Relaxed crystal structures

Ca2Rh12As7 (P-6), relaxed in r2SCAN+rVV10:
{"group": "P-6", "cell": {"a": 9.895, "c": 3.849}, "sites": [["Ca", "1a", 0, 0, 0], ["Ca", "1d", "1/3", "2/3", 0.5], ["Rh", "3j", 0.1105, 0.3964, 0], ["Rh", "3j", 0.3944, 0.2158, 0], ["Rh", "3k", 0.0501, 0.7772, 0.5], ["Rh", "3k", 0.5239, 0.0796, 0.5], ["As", "1e", "2/3", "1/3", 0], ["As", "3j", 0.0735, 0.6208, 0], ["As", "3k", 0.2612, 0.0437, 0.5]]}

Li2Ni12As7 (P-6), relaxed in r2SCAN+rVV10:
{"group": "P-6", "cell": {"a": 9.253, "c": 3.64}, "sites": [["Li", "1a", 0, 0, 0], ["Li", "1d", "1/3", "2/3", 0.5], ["Ni", "3j", 0.1009, 0.3861, 0], ["Ni", "3j", 0.3869, 0.2138, 0], ["Ni", "3k", 0.0473, 0.7603, 0.5], ["Ni", "3k", 0.5425, 0.1173, 0.5], ["As", "1e", "2/3", "1/3", 0], ["As", "3j", 0.0842, 0.6217, 0], ["As", "3k", 0.2491, 0.0384, 0.5]]}

NaLi9Pt7As4 (P-6), relaxed in r2SCAN+rVV10:
{"group": "P-6", "cell": {"a": 9.26, "c": 4.227}, "sites": [["As", "1a", 0, 0, 0], ["Na", "1d", "1/3", "2/3", 0.5], ["Pt", "1e", "2/3", "1/3", 0], ["Pt", "3j", 0.3047, 0.1651, 0], ["Pt", "3j", 0.1744, 0.3795, 0], ["As", "3j", 0.4896, 0.4925, 0], ["Li", "3k", 0.3391, 0.3519, 0.5], ["Li", "3k", 0.1544, 0.9668, 0.5], ["Li", "3k", 0.4808, 0.1469, 0.5]]}

Ca9CdSiAs10 (P-6), relaxed in r2SCAN+rVV10:
{"group": "P-6", "cell": {"a": 10.596, "c": 6.046}, "sites": [["Cd", "1a", 0, 0, 0], ["As", "1d", "1/3", "2/3", 0.5], ["Si", "1e", "2/3", "1/3", 0], ["As", "3j", 0.7016, 0.7943, 0], ["As", "3j", 0.59, 0.5143, 0], ["Ca", "3j", 0.908, 0.6725, 0], ["As", "3k", 0.8623, 0.6745, 0.5], ["Ca", "3k", 0.7024, 0.8373, 0.5], ["Ca", "3k", 0.5438, 0.4823, 0.5]]}

Li9La2Mg3As7 (P-6), relaxed in r2SCAN+rVV10:
{"group": "P-6", "cell": {"a": 10.568, "c": 4.129}, "sites": [["La", "1a", 0, 0, 0], ["La", "1d", "1/3", "2/3", 0.5], ["Li", "3j", 0.0849, 0.3823, 0], ["Mg", "3j", 0.3908, 0.2315, 0], ["Li", "3k", 0.07, 0.7677, 0.5], ["Li", "3k", 0.5353, 0.1212, 0.5], ["As", "1e", "2/3", "1/3", 0], ["As", "3j", 0.1002, 0.6388, 0], ["As", "3k", 0.248, 0.0537, 0.5]]}

Li6Ca2Rh6As7 (P-6), relaxed in r2SCAN+rVV10:
{"group": "P-6", "cell": {"a": 9.932, "c": 3.866}, "sites": [["Ca", "1a", 0, 0, 0], ["Ca", "1d", "1/3", "2/3", 0.5], ["Rh", "3j", 0.1037, 0.3821, 0], ["Rh", "3j", 0.3898, 0.2211, 0], ["Li", "3k", 0.0519, 0.7612, 0.5], ["Li", "3k", 0.5402, 0.1077, 0.5], ["As", "1e", "2/3", "1/3", 0], ["As", "3j", 0.0819, 0.6182, 0], ["As", "3k", 0.2573, 0.0434, 0.5]]}

Na2Li6Ir6As7 (P-6), relaxed in r2SCAN+rVV10:
{"group": "P-6", "cell": {"a": 9.854, "c": 3.9}, "sites": [["Na", "1a", 0, 0, 0], ["Na", "1d", "1/3", "2/3", 0.5], ["Ir", "3j", 0.1045, 0.3841, 0], ["Ir", "3j", 0.3882, 0.2237, 0], ["Li", "3k", 0.0527, 0.7643, 0.5], ["Li", "3k", 0.5453, 0.1128, 0.5], ["As", "1e", "2/3", "1/3", 0], ["As", "3j", 0.0861, 0.619, 0], ["As", "3k", 0.26, 0.0438, 0.5]]}

Li3Ca2Rh9As7 (P-6), relaxed in r2SCAN+rVV10:
{"group": "P-6", "cell": {"a": 9.889, "c": 3.906}, "sites": [["Ca", "1a", 0, 0, 0], ["Ca", "1d", "1/3", "2/3", 0.5], ["Rh", "3j", 0.1015, 0.3933, 0], ["Rh", "3j", 0.393, 0.2176, 0], ["Rh", "3k", 0.0505, 0.765, 0.5], ["Li", "3k", 0.5459, 0.1098, 0.5], ["As", "1e", "2/3", "1/3", 0], ["As", "3j", 0.0821, 0.6287, 0], ["As", "3k", 0.2627, 0.0422, 0.5]]}

Li6Ca2Ir6As7 (P-6), relaxed in r2SCAN+rVV10:
{"group": "P-6", "cell": {"a": 9.904, "c": 3.885}, "sites": [["Ca", "1a", 0, 0, 0], ["Ca", "1d", "1/3", "2/3", 0.5], ["Ir", "3j", 0.1068, 0.3851, 0], ["Ir", "3j", 0.3885, 0.2193, 0], ["Li", "3k", 0.0509, 0.7617, 0.5], ["Li", "3k", 0.5399, 0.1101, 0.5], ["As", "1e", "2/3", "1/3", 0], ["As", "3j", 0.0798, 0.6172, 0], ["As", "3k", 0.2537, 0.0416, 0.5]]}
